Relaxed structures from a DFT study of SiCl2F adsorbed on Si-terminated MnP-type RhSi(011) (axes b < a < c)

They can include metastable forms and reference structures, such as a clean host or a free molecule. Learned potentials proposed many of the starting structures, and made any amorphous part.

A slab (Cl2FRh48Si49), relaxed in rev-vdW-DF2 with the first 48 atoms held:
100
Lattice="13.2151 0 0 -5.5688 11.9845 0 0 0 22.5" pbc="T T F"
Si 12.645 1.027 6
Si 5.431 1.414 6
Si 7.949 4.023 6
Si 0.735 4.41 6
Si 3.253 7.019 6
Si 9.255 7.406 6
Si -1.443 10.016 6
Si 4.559 10.403 6
Rh 10.353 0.718 6.726
Rh 1.421 2.201 6.726
Rh 5.657 3.714 6.726
Rh 9.94 5.197 6.726
Rh 0.961 6.71 6.726
Rh 5.244 8.194 6.726
Rh -3.735 9.707 6.726
Rh 0.548 11.19 6.726
Rh 3.475 0.243 6.992
Rh 7.711 1.756 6.992
Rh -1.221 3.239 6.992
Rh 3.015 4.752 6.992
Rh 7.298 6.235 6.992
Rh -1.681 7.748 6.992
Rh 2.602 9.231 6.992
Rh 6.838 10.744 6.992
Si 3.701 2.543 7.718
Si 9.702 2.93 7.718
Si -0.995 5.539 7.718
Si 5.006 5.926 7.718
Si 7.524 8.535 7.718
Si 0.31 8.922 7.718
Si 2.828 11.531 7.718
Si -4.386 11.918 7.718
Si 0.161 2.173 8.795
Si 6.162 2.559 8.795
Si 8.68 5.169 8.795
Si 1.466 5.556 8.795
Si 3.984 8.165 8.795
Si -3.23 8.552 8.795
Si -0.712 11.161 8.795
Si 5.289 11.548 8.795
Rh 6.848 0.35 9.521
Rh 11.084 1.863 9.521
Rh 2.152 3.346 9.521
Rh 6.388 4.859 9.521
Rh -2.544 6.343 9.521
Rh 1.692 7.856 9.521
Rh 5.975 9.339 9.521
Rh -3.004 10.852 9.521
Rh 4.223 1.398 9.735
Rh 8.437 2.918 9.737
Rh -0.473 4.388 9.73
Rh 8.055 7.392 9.728
Rh -0.955 8.906 9.713
Rh 7.569 11.909 9.733
Rh 3.767 5.947 9.782
Rh 3.33 10.372 9.776
Si 5.784 7.085 10.428
Si 9.118 0.717 10.489
Si 1.931 1.083 10.482
Si 4.42 3.707 10.493
Si 10.447 4.081 10.486
Si -0.264 6.703 10.473
Si 8.257 9.704 10.483
Si 1.034 10.066 10.47
Si 4.745 9.477 11.613
Si 5.62 0.464 11.665
Si 11.703 0.801 11.665
Si 0.916 3.457 11.668
Si 6.995 3.783 11.667
Si 9.418 6.449 11.664
Si 2.235 6.781 11.665
Si -2.377 9.784 11.651
Rh 7.098 6.165 12.231
Rh -1.701 7.559 12.19
Rh 3.325 0.164 12.259
Rh 7.703 1.58 12.289
Rh -1.393 3.17 12.27
Rh 3.003 4.578 12.283
Rh 6.837 10.571 12.267
Rh 0.717 1.16 12.499
Rh 5.007 2.638 12.511
Rh 9.217 4.172 12.499
Rh 0.297 5.633 12.475
Rh 8.838 8.636 12.498
Rh 2.468 9.066 12.467
Rh -0.14 10.118 12.475
Rh 4.13 11.622 12.495
Rh 4.498 7.156 12.553
Si 9.931 1.956 13.043
Si 2.703 2.342 13.049
Si 6.55 8.333 13.005
Si -4.144 10.938 13.045
Si 5.226 4.933 13.075
Si -2 5.357 13.057
Si 1.814 11.334 13.054
Si 0.422 7.918 13.323
Si 3.604 8.363 14.363
Cl 0.18 7.928 15.408
F 3.152 7.358 15.53
Cl 4.608 9.824 15.471

A slab (Cl2FRh48Si49), relaxed in rev-vdW-DF2 with the first 48 atoms held:
100
Lattice="13.2151 0 0 -5.5688 11.9845 0 0 0 22.5" pbc="T T F"
Si 12.645 1.027 6
Si 5.431 1.414 6
Si 7.949 4.023 6
Si 0.735 4.41 6
Si 3.253 7.019 6
Si 9.255 7.406 6
Si -1.443 10.016 6
Si 4.559 10.403 6
Rh 10.353 0.718 6.726
Rh 1.421 2.201 6.726
Rh 5.657 3.714 6.726
Rh 9.94 5.197 6.726
Rh 0.961 6.71 6.726
Rh 5.244 8.194 6.726
Rh -3.735 9.707 6.726
Rh 0.548 11.19 6.726
Rh 3.475 0.243 6.992
Rh 7.711 1.756 6.992
Rh -1.221 3.239 6.992
Rh 3.015 4.752 6.992
Rh 7.298 6.235 6.992
Rh -1.681 7.748 6.992
Rh 2.602 9.231 6.992
Rh 6.838 10.744 6.992
Si 3.701 2.543 7.718
Si 9.702 2.93 7.718
Si -0.995 5.539 7.718
Si 5.006 5.926 7.718
Si 7.524 8.535 7.718
Si 0.31 8.922 7.718
Si 2.828 11.531 7.718
Si -4.386 11.918 7.718
Si 0.161 2.173 8.795
Si 6.162 2.559 8.795
Si 8.68 5.169 8.795
Si 1.466 5.556 8.795
Si 3.984 8.165 8.795
Si -3.23 8.552 8.795
Si -0.712 11.161 8.795
Si 5.289 11.548 8.795
Rh 6.848 0.35 9.521
Rh 11.084 1.863 9.521
Rh 2.152 3.346 9.521
Rh 6.388 4.859 9.521
Rh -2.544 6.343 9.521
Rh 1.692 7.856 9.521
Rh 5.975 9.339 9.521
Rh -3.004 10.852 9.521
Rh 4.223 1.395 9.738
Rh 8.443 2.921 9.738
Rh -0.476 4.388 9.724
Rh 3.746 5.922 9.733
Rh 3.353 10.378 9.716
Rh 7.57 11.915 9.728
Rh 8.056 7.417 9.777
Rh -0.953 8.894 9.755
Si 8.251 9.724 10.442
Si 9.123 0.701 10.482
Si 1.932 1.087 10.49
Si 4.425 3.711 10.477
Si 10.454 4.068 10.469
Si -0.239 6.692 10.476
Si 5.751 7.067 10.499
Si 1.067 10.065 10.476
Si 9.417 6.416 11.628
Si -2.373 9.803 11.617
Si 5.62 0.453 11.676
Si 11.707 0.768 11.664
Si 0.914 3.46 11.663
Si 6.999 3.784 11.667
Si 2.266 6.816 11.701
Si 4.743 9.434 11.66
Rh -1.384 3.137 12.247
Rh 2.999 4.586 12.25
Rh 2.449 9.167 12.232
Rh 6.864 10.53 12.236
Rh 3.313 0.161 12.278
Rh 7.712 1.567 12.267
Rh 7.129 6.144 12.296
Rh -1.739 7.588 12.372
Rh 0.717 1.161 12.507
Rh 5.002 2.634 12.489
Rh 9.236 4.146 12.486
Rh 0.29 5.64 12.478
Rh 4.526 7.151 12.51
Rh -0.161 10.128 12.468
Rh 4.152 11.611 12.495
Rh 8.845 8.576 12.601
Si 9.94 1.926 13.045
Si 2.708 2.35 13.042
Si 5.226 4.934 13.049
Si -1.976 5.287 13.037
Si -4.154 10.939 13.032
Si 6.518 8.313 13.085
Si 1.836 11.305 13.054
Si 0.566 7.944 13.279
Si -2.852 8.116 14.337
Cl 0.845 7.74 15.347
F -2.359 9.32 15.289
Cl 9.924 6.628 15.734

A slab (Cl2FRh48Si49), relaxed in rev-vdW-DF2 with the first 48 atoms held:
100
Lattice="13.2151 0 0 -5.5688 11.9845 0 0 0 22.5" pbc="T T F"
Si 12.645 1.027 6
Si 5.431 1.414 6
Si 7.949 4.023 6
Si 0.735 4.41 6
Si 3.253 7.019 6
Si 9.255 7.406 6
Si -1.443 10.016 6
Si 4.559 10.403 6
Rh 10.353 0.718 6.726
Rh 1.421 2.201 6.726
Rh 5.657 3.714 6.726
Rh 9.94 5.197 6.726
Rh 0.961 6.71 6.726
Rh 5.244 8.194 6.726
Rh -3.735 9.707 6.726
Rh 0.548 11.19 6.726
Rh 3.475 0.243 6.992
Rh 7.711 1.756 6.992
Rh -1.221 3.239 6.992
Rh 3.015 4.752 6.992
Rh 7.298 6.235 6.992
Rh -1.681 7.748 6.992
Rh 2.602 9.231 6.992
Rh 6.838 10.744 6.992
Si 3.701 2.543 7.718
Si 9.702 2.93 7.718
Si -0.995 5.539 7.718
Si 5.006 5.926 7.718
Si 7.524 8.535 7.718
Si 0.31 8.922 7.718
Si 2.828 11.531 7.718
Si -4.386 11.918 7.718
Si 0.161 2.173 8.795
Si 6.162 2.559 8.795
Si 8.68 5.169 8.795
Si 1.466 5.556 8.795
Si 3.984 8.165 8.795
Si -3.23 8.552 8.795
Si -0.712 11.161 8.795
Si 5.289 11.548 8.795
Rh 6.848 0.35 9.521
Rh 11.084 1.863 9.521
Rh 2.152 3.346 9.521
Rh 6.388 4.859 9.521
Rh -2.544 6.343 9.521
Rh 1.692 7.856 9.521
Rh 5.975 9.339 9.521
Rh -3.004 10.852 9.521
Rh 4.229 1.399 9.733
Rh 8.435 2.92 9.716
Rh -0.472 4.394 9.738
Rh 8.052 7.392 9.728
Rh -0.953 8.908 9.723
Rh 7.568 11.908 9.738
Rh 3.768 5.937 9.777
Rh 3.335 10.373 9.756
Si 5.778 7.086 10.441
Si 9.115 0.715 10.476
Si 1.937 1.083 10.477
Si 4.421 3.699 10.499
Si 10.443 4.075 10.482
Si -0.28 6.7 10.468
Si 8.255 9.701 10.489
Si 1.037 10.093 10.476
Si 2.286 6.75 11.627
Si 4.757 9.47 11.617
Si 5.663 0.433 11.701
Si 11.694 0.793 11.676
Si 0.919 3.448 11.667
Si 6.993 3.783 11.66
Si 9.414 6.447 11.664
Si -2.379 9.777 11.663
Rh 3.332 0.159 12.25
Rh 7.718 1.59 12.231
Rh 7.093 6.168 12.235
Rh -1.705 7.558 12.247
Rh -1.393 3.16 12.266
Rh 3.004 4.56 12.296
Rh 6.833 10.563 12.278
Rh 2.481 9.111 12.373
Rh 0.717 1.152 12.488
Rh 5.014 2.624 12.509
Rh 9.217 4.164 12.495
Rh 0.304 5.628 12.486
Rh 8.834 8.63 12.506
Rh -0.14 10.131 12.478
Rh 4.12 11.612 12.468
Rh 4.487 7.142 12.599
Si 2.708 2.325 13.048
Si -2.006 5.332 13.045
Si 0.495 7.927 13.036
Si 6.539 8.333 13.031
Si -4.142 10.937 13.042
Si 9.914 1.935 13.054
Si 5.229 4.92 13.084
Si 1.833 11.352 13.279
Si 3.427 8.32 14.338
F 4.306 9.275 15.292
Cl 1.534 11.528 15.346
Cl 2.268 7.281 15.729

A slab (Cl2FRh48Si49), relaxed in rev-vdW-DF2 with the first 48 atoms held:
100
Lattice="13.2151 0 0 -5.5688 11.9845 0 0 0 22.5" pbc="T T F"
Si 12.645 1.027 6
Si 5.431 1.414 6
Si 7.949 4.023 6
Si 0.735 4.41 6
Si 3.253 7.019 6
Si 9.255 7.406 6
Si -1.443 10.016 6
Si 4.559 10.403 6
Rh 10.353 0.718 6.726
Rh 1.421 2.201 6.726
Rh 5.657 3.714 6.726
Rh 9.94 5.197 6.726
Rh 0.961 6.71 6.726
Rh 5.244 8.194 6.726
Rh -3.735 9.707 6.726
Rh 0.548 11.19 6.726
Rh 3.475 0.243 6.992
Rh 7.711 1.756 6.992
Rh -1.221 3.239 6.992
Rh 3.015 4.752 6.992
Rh 7.298 6.235 6.992
Rh -1.681 7.748 6.992
Rh 2.602 9.231 6.992
Rh 6.838 10.744 6.992
Si 3.701 2.543 7.718
Si 9.702 2.93 7.718
Si -0.995 5.539 7.718
Si 5.006 5.926 7.718
Si 7.524 8.535 7.718
Si 0.31 8.922 7.718
Si 2.828 11.531 7.718
Si -4.386 11.918 7.718
Si 0.161 2.173 8.795
Si 6.162 2.559 8.795
Si 8.68 5.169 8.795
Si 1.466 5.556 8.795
Si 3.984 8.165 8.795
Si -3.23 8.552 8.795
Si -0.712 11.161 8.795
Si 5.289 11.548 8.795
Rh 6.848 0.35 9.521
Rh 11.084 1.863 9.521
Rh 2.152 3.346 9.521
Rh 6.388 4.859 9.521
Rh -2.544 6.343 9.521
Rh 1.692 7.856 9.521
Rh 5.975 9.339 9.521
Rh -3.004 10.852 9.521
Rh 8.444 2.921 9.73
Rh -0.475 4.392 9.732
Rh 3.744 5.912 9.732
Rh 8.049 7.391 9.739
Rh -0.947 8.914 9.733
Rh 3.344 10.387 9.738
Rh 7.567 11.905 9.724
Rh 4.21 1.386 9.782
Si 9.131 0.711 10.485
Si 1.911 1.089 10.47
Si 4.429 3.714 10.491
Si 10.45 4.079 10.488
Si -0.264 6.7 10.479
Si 5.751 7.076 10.486
Si 8.25 9.7 10.469
Si 1.042 10.076 10.508
Si 5.65 0.484 11.638
Si -2.367 9.791 11.638
Si 11.72 0.811 11.659
Si 0.928 3.481 11.651
Si 7.023 3.807 11.662
Si 9.451 6.458 11.663
Si 2.322 6.803 11.655
Si 4.733 9.463 11.662
Rh 6.831 10.576 12.249
Rh 7.732 1.601 12.262
Rh -1.359 3.173 12.272
Rh 3.024 4.601 12.282
Rh 7.147 6.173 12.274
Rh -1.667 7.585 12.254
Rh 2.434 9.174 12.278
Rh 3.389 0.129 12.467
Rh 0.753 1.164 12.501
Rh 5.021 2.651 12.503
Rh 9.251 4.172 12.514
Rh 0.326 5.647 12.506
Rh 4.544 7.173 12.508
Rh 8.843 8.641 12.485
Rh 4.156 11.644 12.512
Rh -0.146 10.186 12.59
Si 2.697 2.4 13.04
Si 5.254 4.963 13.045
Si 0.563 7.941 13.04
Si 6.536 8.349 13.041
Si -4.185 10.928 13.027
Si 9.957 1.961 13.053
Si -1.972 5.352 13.053
Si 1.874 11.353 13.06
Si -1.577 11.846 14.689
Cl 5.619 0.992 15.398
Cl -1.24 9.924 15.469
F 2.817 0.39 15.675

A slab (Cl2FRh48Si49), relaxed in rev-vdW-DF2 with the first 48 atoms held:
100
Lattice="13.2151 0 0 -5.5688 11.9845 0 0 0 22.5" pbc="T T F"
Si 12.645 1.027 6
Si 5.431 1.414 6
Si 7.949 4.023 6
Si 0.735 4.41 6
Si 3.253 7.019 6
Si 9.255 7.406 6
Si -1.443 10.016 6
Si 4.559 10.403 6
Rh 10.353 0.718 6.726
Rh 1.421 2.201 6.726
Rh 5.657 3.714 6.726
Rh 9.94 5.197 6.726
Rh 0.961 6.71 6.726
Rh 5.244 8.194 6.726
Rh -3.735 9.707 6.726
Rh 0.548 11.19 6.726
Rh 3.475 0.243 6.992
Rh 7.711 1.756 6.992
Rh -1.221 3.239 6.992
Rh 3.015 4.752 6.992
Rh 7.298 6.235 6.992
Rh -1.681 7.748 6.992
Rh 2.602 9.231 6.992
Rh 6.838 10.744 6.992
Si 3.701 2.543 7.718
Si 9.702 2.93 7.718
Si -0.995 5.539 7.718
Si 5.006 5.926 7.718
Si 7.524 8.535 7.718
Si 0.31 8.922 7.718
Si 2.828 11.531 7.718
Si -4.386 11.918 7.718
Si 0.161 2.173 8.795
Si 6.162 2.559 8.795
Si 8.68 5.169 8.795
Si 1.466 5.556 8.795
Si 3.984 8.165 8.795
Si -3.23 8.552 8.795
Si -0.712 11.161 8.795
Si 5.289 11.548 8.795
Rh 6.848 0.35 9.521
Rh 11.084 1.863 9.521
Rh 2.152 3.346 9.521
Rh 6.388 4.859 9.521
Rh -2.544 6.343 9.521
Rh 1.692 7.856 9.521
Rh 5.975 9.339 9.521
Rh -3.004 10.852 9.521
Rh 4.224 1.396 9.733
Rh 8.439 2.918 9.73
Rh -0.477 4.385 9.713
Rh 3.748 5.917 9.735
Rh 3.351 10.379 9.737
Rh 7.569 11.918 9.728
Rh 8.065 7.42 9.783
Rh -0.952 8.889 9.776
Si 8.247 9.729 10.429
Si 9.127 0.708 10.486
Si 1.935 1.091 10.483
Si 4.428 3.706 10.483
Si 10.45 4.083 10.473
Si -0.263 6.678 10.47
Si 5.759 7.068 10.493
Si 1.067 10.069 10.49
Si -2.36 9.796 11.611
Si 5.623 0.465 11.666
Si 11.708 0.773 11.664
Si 0.919 3.466 11.651
Si 7.01 3.786 11.668
Si 9.467 6.383 11.666
Si 2.313 6.791 11.665
Si 4.743 9.436 11.667
Rh -1.383 3.142 12.19
Rh 6.86 10.533 12.232
Rh 3.318 0.169 12.266
Rh 7.721 1.571 12.271
Rh 3.007 4.583 12.26
Rh 7.147 6.151 12.284
Rh 2.447 9.15 12.29
Rh 0.721 1.169 12.498
Rh 5.01 2.638 12.499
Rh 9.243 4.142 12.476
Rh 0.28 5.635 12.475
Rh 4.543 7.151 12.511
Rh -1.773 7.558 12.466
Rh -0.156 10.142 12.497
Rh 4.16 11.615 12.499
Rh 8.855 8.595 12.555
Si 2.711 2.35 13.045
Si 5.245 4.937 13.05
Si -4.158 10.952 13.004
Si 1.849 11.33 13.043
Si 9.961 1.942 13.057
Si 0.56 7.919 13.053
Si 6.532 8.317 13.075
Si -1.953 5.219 13.323
Si -2.88 8.303 14.362
Cl -1.847 5.009 15.408
F 9.617 7.48 15.538
Cl -1.97 9.836 15.457
